Relaxed structures: Pnma Co2Si(001) on R-3 CaPtF6(11-20)

5 cells of Co2Si(001) on 2 of CaPtF6(11-20), with [1-20] along [1-100]; the film is strained by +3.5% and −3.7% in the plane and +0.7% along its normal. The learned potential PET-MAD placed the film on the substrate, for up to three pairs of terminations. DFT then relaxed up to 6 Å on each side of the interface, with the rest of the substrate held and the rest of the film rigid, and the same atoms of each slab alone.

The interface (16 Ca, 80 Co, 96 F, 16 Pt and 40 Si atoms), relaxed in r2SCAN+rVV10:
248
Lattice="-4.4448 7.5686 0 -7.1101 -7.5686 0 0 0 48" pbc="T T F"
F -9.483 -0.838 6.709
F -3.705 -0.838 6.709
F -8.39 1.841 7.317
F -2.613 1.841 7.317
F -6.891 -0.523 7.474
F -1.114 -0.523 7.474
Pt -8.576 0.059 8.137
Pt -2.799 0.059 8.137
Ca -9.315 -3.736 8.343
Ca -3.537 -3.736 8.343
F -10.292 0.657 8.899
F -4.515 0.657 8.899
F -7.282 -4.318 8.966
F -8.767 -1.667 9.01
F -2.989 -1.667 9.01
F -5.95 3.251 8.966
F -7.624 0.885 9.651
F -1.847 0.885 9.651
F -5.91 -2.122 9.789
F -4.577 5.446 9.789
F -4.709 -4.428 10.044
F -3.377 3.14 10.044
Ca -5.786 0.011 10.595
Ca -0.008 0.01 10.595
Pt -6.437 -3.786 10.652
Pt -5.104 3.782 10.652
F -8.171 -3.166 11.265
F -6.839 4.403 11.265
F -6.903 -5.473 11.476
F -5.57 2.096 11.476
F -9.637 -0.653 11.613
F -3.86 -0.653 11.613
F -5.566 -3.21 12.273
F -8.359 1.724 12.33
F -2.582 1.724 12.33
F -4.234 4.359 12.273
F -6.961 -0.619 12.457
F -1.184 -0.619 12.457
Ca -3.555 -3.784 13.166
Pt -8.666 0 13.166
Pt -2.889 0 13.166
Ca -2.222 3.784 13.166
F -10.371 0.619 13.874
F -4.594 0.619 13.874
F -9 -1.717 14.021
F -3.222 -1.717 14.021
F -7.398 -4.444 14.136
F -6.066 3.125 14.136
F -7.712 0.659 14.73
F -1.934 0.659 14.73
F -6.11 -2.067 14.844
F -4.778 5.501 14.844
F -4.739 -4.403 14.991
F -3.406 3.166 14.991
Pt -6.444 -3.784 15.7
Ca -5.777 0 15.7
Ca 0 0 15.7
Pt -5.111 3.784 15.7
F -8.149 -3.166 16.408
F -6.816 4.403 16.408
F -6.777 -5.501 16.555
F -5.445 2.067 16.555
F -9.621 -0.659 16.669
F -3.843 -0.659 16.669
F -5.489 -3.125 17.263
F -4.157 4.444 17.263
F -8.333 1.717 17.378
F -2.555 1.717 17.378
F -6.961 -0.619 17.525
F -1.184 -0.619 17.525
Ca -3.555 -3.784 18.233
Pt -8.666 0 18.233
Pt -2.889 0 18.233
Ca -2.222 3.784 18.233
F -10.371 0.619 18.941
F -4.594 0.619 18.941
F -9 -1.717 19.089
F -3.222 -1.717 19.089
F -7.398 -4.444 19.203
F -6.066 3.125 19.203
F -7.712 0.659 19.797
F -1.934 0.659 19.797
F -6.11 -2.067 19.911
F -4.778 5.501 19.911
F -4.739 -4.403 20.059
F -3.406 3.166 20.059
Pt -6.444 -3.784 20.767
Ca -5.777 0 20.767
Ca 0 0 20.767
Pt -5.111 3.784 20.767
F -3.704 -0.705 21.385
F -8.164 -3.287 21.512
F -6.802 4.392 21.491
F -6.706 -5.511 21.608
F -5.447 2.079 21.614
F -9.628 -0.684 21.655
F -5.415 -3.141 22.276
F -4.149 4.408 22.327
F -7.9 1.267 22.397
F -2.617 1.488 22.358
F -6.966 -1.19 22.558
F -1.127 -0.575 22.791
Pt -3.035 -0.23 23.135
Ca -7.989 3.388 23.143
Pt -8.571 -0.339 23.249
Ca -2.257 3.48 23.354
F -4.901 0.13 23.488
F -3.496 -1.971 23.883
F -10.115 0.602 23.911
F -9.203 -1.954 24.109
F -7.732 -5.065 24.36
F -6.425 3.002 24.531
F -5.104 -3.866 24.663
Ca -5.776 -1.674 24.749
F -3.714 2.458 24.661
F -7.492 -0.062 24.826
F -2.463 0.148 24.946
Ca -7.44 -6.973 25.298
Pt -4.98 3.418 25.771
F -6.98 -2.856 26.222
Pt -5.935 -4.526 26.549
F -5.028 -1.158 26.71
F -9.92 1.034 26.689
F -6.42 4.445 26.736
F -3.326 3.721 26.844
F -7.029 1.536 27.006
F -4.769 6.546 26.974
F -1.164 1.649 27.165
Co -6.558 -6.177 28.345
Co -4.45 -1.727 28.388
Co -2.506 2.706 28.352
Co -7.8 -0.457 28.521
Co -5.736 4.132 28.462
Si -6.824 1.859 28.591
Si -4.853 6.317 28.635
Si -5.487 -4.059 28.707
Si -8.741 -2.644 28.718
Si -3.596 0.415 28.746
Co -9.923 -0.749 29.529
Co -4.744 2.236 29.523
Co -7.875 3.761 29.537
Co -6.648 -2.272 29.555
Co -1.465 0.739 29.567
Co -7.627 -4.502 29.845
Co -2.441 -1.486 29.779
Co -5.699 0.037 29.815
Co -8.866 1.53 29.794
Co -3.7 4.531 29.823
Si -2.608 2.634 30.635
Si -6.499 -6.391 30.651
Si -4.543 -1.865 30.655
Si -7.761 -0.328 30.734
Si -5.786 4.215 30.715
Co -5.469 -4.032 31.009
Co -8.67 -2.487 31.014
Co -3.507 0.49 31.021
Co -6.724 2.026 30.989
Co -4.758 6.562 31.003
Co -3.24 -3.262 31.9
Co -6.425 -1.738 31.898
Co -9.656 -0.228 31.904
Co -1.284 1.262 31.908
Co -4.473 2.793 31.885
Si -7.348 -3.871 32.177
Si -2.189 -0.876 32.175
Si -5.392 0.664 32.175
Si -8.593 2.169 32.176
Si -3.436 5.197 32.179
Co -6.23 -5.734 32.961
Co -4.27 -1.198 32.968
Co -7.471 0.321 32.98
Co -2.316 3.339 32.96
Co -5.513 4.853 32.977
Co -5.251 -3.464 33.411
Co -8.449 -1.951 33.416
Co -3.297 1.074 33.419
Co -6.493 2.587 33.401
Co -4.543 7.127 33.413
Si -3.163 -3.109 34.194
Si -6.363 -1.595 34.194
Si -9.563 -0.082 34.194
Si -1.208 1.432 34.194
Si -4.408 2.946 34.194
Co -7.414 -4.006 34.492
Co -2.259 -0.978 34.492
Co -5.459 0.535 34.492
Co -8.659 2.049 34.492
Co -3.504 5.077 34.492
Co -6.457 -6.316 35.402
Co -4.502 -1.775 35.402
Co -7.702 -0.262 35.402
Co -2.547 2.766 35.402
Co -5.747 4.279 35.402
Si -5.552 -4.188 35.697
Si -8.752 -2.674 35.697
Si -3.597 0.353 35.697
Si -6.797 1.867 35.697
Si -4.842 6.408 35.697
Co -6.668 -2.334 36.464
Co -9.868 -0.82 36.464
Co -1.513 0.694 36.464
Co -4.713 2.207 36.464
Co -7.913 3.721 36.464
Co -7.648 -4.607 36.897
Co -2.493 -1.58 36.897
Co -5.693 -0.066 36.897
Co -8.893 1.448 36.897
Co -3.738 4.475 36.897
Si -6.522 -6.437 37.701
Si -4.567 -1.896 37.701
Si -7.767 -0.383 37.701
Si -2.612 2.645 37.701
Si -5.812 4.159 37.701
Co -5.474 -4.027 37.995
Co -8.674 -2.513 37.995
Co -3.519 0.514 37.995
Co -6.719 2.028 37.995
Co -4.764 6.569 37.995
Co -3.239 -3.251 38.855
Co -6.439 -1.737 38.855
Co -9.639 -0.223 38.855
Co -1.284 1.29 38.855
Co -4.484 2.804 38.855
Si -7.367 -3.917 39.125
Si -2.212 -0.89 39.125
Si -5.412 0.624 39.125
Si -8.611 2.138 39.125
Si -3.456 5.165 39.125
Co -6.237 -5.753 40.026
Co -4.282 -1.212 40.026
Co -7.482 0.302 40.026
Co -2.327 3.329 40.026
Co -5.527 4.843 40.026
Co -5.259 -3.456 40.38
Co -8.459 -1.943 40.38
Co -3.304 1.085 40.38
Co -6.504 2.598 40.38
Co -4.549 7.14 40.38
Si -3.139 -3.029 41.155
Si -6.339 -1.515 41.155
Si -9.539 -0.001 41.155
Si -1.184 1.512 41.155
Si -4.384 3.026 41.155
Co -7.366 -3.884 41.331
Co -2.211 -0.857 41.331
Co -5.411 0.657 41.331
Co -8.611 2.171 41.331
Co -3.456 5.198 41.331

The strained slab of Pnma Co2Si(001) alone (80 Co and 40 Si atoms), relaxed in r2SCAN+rVV10:
120
Lattice="-4.4448 7.5686 0 -7.1101 -7.5686 0 0 0 25.92" pbc="T T F"
Co -6.485 -6.454 6.524
Co -4.53 -1.912 6.524
Co -7.73 -0.399 6.524
Co -2.575 2.629 6.524
Co -5.775 4.142 6.524
Si -5.56 -4.268 6.701
Si -8.76 -2.754 6.701
Si -3.605 0.273 6.701
Si -6.805 1.787 6.701
Si -4.849 6.328 6.701
Co -6.654 -2.377 7.522
Co -9.854 -0.863 7.522
Co -1.499 0.65 7.522
Co -4.699 2.164 7.522
Co -7.899 3.678 7.522
Co -7.625 -4.604 7.807
Co -2.469 -1.577 7.807
Co -5.669 -0.063 7.807
Co -8.869 1.451 7.807
Co -3.714 4.478 7.807
Si -6.502 -6.477 8.739
Si -4.547 -1.936 8.739
Si -7.747 -0.422 8.739
Si -2.592 2.605 8.739
Si -5.792 4.119 8.739
Co -5.477 -4.117 9.019
Co -8.677 -2.604 9.019
Co -3.522 0.424 9.019
Co -6.722 1.937 9.019
Co -4.767 6.478 9.019
Co -3.247 -3.361 9.911
Co -6.447 -1.847 9.911
Co -9.647 -0.334 9.911
Co -1.292 1.18 9.911
Co -4.492 2.694 9.911
Si -7.353 -3.975 10.185
Si -2.198 -0.947 10.185
Si -5.398 0.567 10.185
Si -8.598 2.08 10.185
Si -3.443 5.108 10.185
Co -6.229 -5.823 10.991
Co -4.274 -1.282 10.991
Co -7.474 0.232 10.991
Co -2.319 3.26 10.991
Co -5.519 4.773 10.991
Co -5.258 -3.555 11.432
Co -8.458 -2.042 11.432
Co -3.303 0.986 11.432
Co -6.503 2.5 11.432
Co -4.548 7.041 11.432
Si -3.168 -3.195 12.208
Si -6.368 -1.681 12.208
Si -9.568 -0.167 12.208
Si -1.213 1.346 12.208
Si -4.413 2.86 12.208
Co -7.418 -4.091 12.506
Co -2.263 -1.064 12.506
Co -5.463 0.45 12.506
Co -8.663 1.964 12.506
Co -3.508 4.991 12.506
Co -6.462 -6.402 13.416
Co -4.506 -1.861 13.416
Co -7.706 -0.347 13.416
Co -2.551 2.68 13.416
Co -5.751 4.194 13.416
Si -5.557 -4.274 13.712
Si -8.757 -2.76 13.712
Si -3.602 0.268 13.712
Si -6.802 1.781 13.712
Si -4.846 6.322 13.712
Co -6.673 -2.419 14.478
Co -9.873 -0.906 14.478
Co -1.518 0.608 14.478
Co -4.718 2.122 14.478
Co -7.918 3.636 14.478
Co -7.653 -4.693 14.912
Co -2.498 -1.665 14.912
Co -5.698 -0.152 14.912
Co -8.898 1.362 14.912
Co -3.742 4.39 14.912
Si -6.527 -6.523 15.715
Si -4.572 -1.982 15.715
Si -7.772 -0.468 15.715
Si -2.617 2.559 15.715
Si -5.817 4.073 15.715
Co -5.479 -4.112 16.009
Co -8.679 -2.599 16.009
Co -3.524 0.429 16.009
Co -6.724 1.943 16.009
Co -4.769 6.484 16.009
Co -3.243 -3.336 16.869
Co -6.443 -1.823 16.869
Co -9.643 -0.309 16.869
Co -1.288 1.205 16.869
Co -4.488 2.718 16.869
Si -7.371 -4.003 17.14
Si -2.216 -0.976 17.14
Si -5.416 0.538 17.14
Si -8.616 2.052 17.14
Si -3.461 5.079 17.14
Co -6.242 -5.839 18.04
Co -4.286 -1.297 18.04
Co -7.486 0.216 18.04
Co -2.331 3.244 18.04
Co -5.531 4.757 18.04
Co -5.264 -3.542 18.394
Co -8.464 -2.028 18.394
Co -3.309 0.999 18.394
Co -6.509 2.513 18.394
Co -4.554 7.054 18.394
Si -3.144 -3.114 19.17
Si -6.344 -1.601 19.17
Si -9.544 -0.087 19.17
Si -1.189 1.427 19.17
Si -4.389 2.941 19.17
Co -7.371 -3.97 19.346
Co -2.216 -0.942 19.346
Co -5.415 0.571 19.346
Co -8.615 2.085 19.346
Co -3.46 5.112 19.346
